Relaxed structures: P-3m1 SiTe2(10-10) on Fm-3m Cu(100)

3 cells of SiTe2(10-10) on 12 of Cu(100), with [1-213] along [011]; the film is strained by +2.4% and −3.1% in the plane and +0.3% along its normal. The learned potential PET-MAD placed the film on the substrate, for up to three pairs of terminations. DFT then relaxed up to 6 Å on each side of the interface, with the rest of the substrate held and the rest of the film rigid, and the same atoms of each slab alone.

The interface (84 Cu, 12 Si and 24 Te atoms), relaxed in r2SCAN+rVV10:
120
Lattice="-7.5718 0 0 -2.5239 -10.0957 0 0 0 38.4" pbc="T T F"
Cu -7.572 -7.573 6.589
Cu -5.048 -7.573 6.589
Cu -2.524 -7.573 6.589
Cu -7.572 -5.049 6.589
Cu -5.048 -5.049 6.589
Cu -2.524 -5.049 6.589
Cu -7.572 -2.525 6.589
Cu -5.048 -2.525 6.589
Cu -2.524 -2.525 6.589
Cu -5.048 -0.001 6.589
Cu -2.524 -0.001 6.589
Cu 0 -0.001 6.589
Cu -8.834 -8.835 8.307
Cu -6.311 -8.835 8.307
Cu -3.787 -8.835 8.307
Cu -8.834 -6.311 8.307
Cu -6.311 -6.311 8.307
Cu -3.787 -6.311 8.307
Cu -6.311 -3.787 8.307
Cu -3.787 -3.787 8.307
Cu -1.263 -3.787 8.307
Cu -6.311 -1.263 8.307
Cu -3.787 -1.263 8.307
Cu -1.263 -1.263 8.307
Cu -7.571 -7.571 10.085
Cu -5.047 -7.571 10.085
Cu -2.523 -7.571 10.085
Cu -7.571 -5.047 10.085
Cu -5.047 -5.047 10.085
Cu -2.523 -5.047 10.085
Cu -7.571 -2.523 10.085
Cu -5.047 -2.523 10.085
Cu -2.523 -2.523 10.085
Cu -5.047 0.001 10.085
Cu -2.523 0.001 10.085
Cu 0.001 0.001 10.085
Cu -8.834 -8.834 11.839
Cu -6.31 -8.834 11.839
Cu -3.786 -8.834 11.839
Cu -8.834 -6.31 11.839
Cu -6.31 -6.31 11.839
Cu -3.786 -6.31 11.839
Cu -6.31 -3.786 11.839
Cu -3.786 -3.786 11.839
Cu -1.262 -3.786 11.839
Cu -6.31 -1.262 11.839
Cu -3.786 -1.262 11.839
Cu -1.262 -1.262 11.839
Cu -7.587 -10.084 13.633
Cu -5.058 -10.085 13.62
Cu -2.539 -10.092 13.626
Cu -7.582 -7.575 13.63
Cu -5.035 -7.578 13.62
Cu -2.534 -7.591 13.637
Cu -7.565 -5.052 13.614
Cu -2.508 -5.054 13.604
Cu -5.035 -5.045 13.61
Cu -7.575 -2.499 13.617
Cu -5.042 -2.522 13.613
Cu -2.516 -2.515 13.614
Cu -6.322 -8.811 15.411
Cu -8.843 -6.317 15.39
Cu -6.28 -6.301 15.386
Cu -3.764 -6.31 15.413
Cu -6.3 -3.778 15.37
Cu -3.736 -3.797 15.378
Cu -1.24 -3.778 15.391
Cu -3.795 -1.25 15.395
Cu -6.332 -1.243 15.412
Cu -1.281 -1.233 15.441
Cu -3.802 -8.858 15.469
Cu -8.884 -8.842 15.466
Cu -7.464 -5.005 17.116
Cu -5.085 -2.508 17.095
Cu -2.513 -2.515 17.143
Cu -7.59 -10.082 17.17
Cu -7.578 -7.55 17.16
Cu -5.091 -7.529 17.166
Cu -2.425 -5.066 17.194
Cu -4.991 -5.021 17.157
Cu -7.574 -2.548 17.164
Cu -2.582 -0.01 17.238
Cu -2.596 -7.567 17.266
Cu -0.04 -0.05 17.366
Si -8.914 -8.806 18.943
Te -8.415 -6.119 19.179
Te -3.907 -3.656 19.166
Te -4.263 -7.752 19.535
Te -7.955 -1.749 19.527
Te -6.641 -10.046 19.595
Si -5.529 -1.956 20.34
Si -4.545 -5.614 20.779
Te -6.774 -5.124 21.782
Te -9.481 -8.859 22.423
Te -2.931 -5.284 22.681
Te -4.728 -1.795 22.765
Si -5.321 -4.29 23.915
Si -3.574 -7.67 24.039
Si -6.968 -0.844 24.026
Te -5.894 -6.761 24.967
Te -7.577 -3.395 24.967
Te -1.688 -0.03 24.967
Te -2.192 -6.864 26.063
Te -3.874 -3.498 26.063
Te -5.557 -0.133 26.063
Si -2.762 -9.22 27.146
Si -4.445 -5.855 27.146
Si -6.128 -2.49 27.146
Te -5.16 -8.517 28.173
Te -6.842 -5.152 28.173
Te -0.953 -1.787 28.173
Te -9.135 -8.179 29.428
Te -3.246 -4.814 29.428
Te -4.928 -1.449 29.428
Si -3.874 -8.576 30.369
Si -5.556 -5.211 30.369
Si -7.239 -1.846 30.369
Te -5.319 -7.2 31.906
Te -7.002 -3.835 31.906
Te -1.112 -0.47 31.906

The strained slab of P-3m1 SiTe2(10-10) alone (12 Si and 24 Te atoms), relaxed in r2SCAN+rVV10:
36
Lattice="-7.5718 0 0 -2.5239 -10.0957 0 0 0 26.88" pbc="T T F"
Te -3.418 -8.415 6.734
Te -5.109 -0.383 6.986
Te -4.604 -4.162 7.121
Si -9.67 -9.788 8.337
Te -5.458 -8.084 8.53
Si -5.619 -2.322 8.498
Te -0.537 -2.001 8.865
Si -4.905 -5.728 9.049
Te -7.065 -5.179 10.123
Te -9.021 -8.666 10.539
Te -3.102 -5.312 10.77
Te -4.586 -1.93 10.803
Si -5.358 -4.242 12.057
Si -6.936 -0.846 12.06
Si -3.608 -7.593 12.162
Te -4.204 -10.053 13.094
Te -5.887 -6.688 13.094
Te -7.569 -3.323 13.094
Te -2.184 -6.791 14.191
Te -3.867 -3.426 14.191
Te -5.55 -0.061 14.191
Si -2.755 -9.148 15.273
Si -4.438 -5.782 15.273
Si -6.12 -2.417 15.273
Te -5.152 -8.445 16.3
Te -6.835 -5.079 16.3
Te -0.946 -1.714 16.3
Te -9.128 -8.107 17.555
Te -3.238 -4.741 17.555
Te -4.921 -1.376 17.555
Si -3.866 -8.503 18.497
Si -5.549 -5.138 18.497
Si -7.232 -1.773 18.497
Te -5.312 -7.128 20.033
Te -6.994 -3.762 20.033
Te -1.105 -0.397 20.033
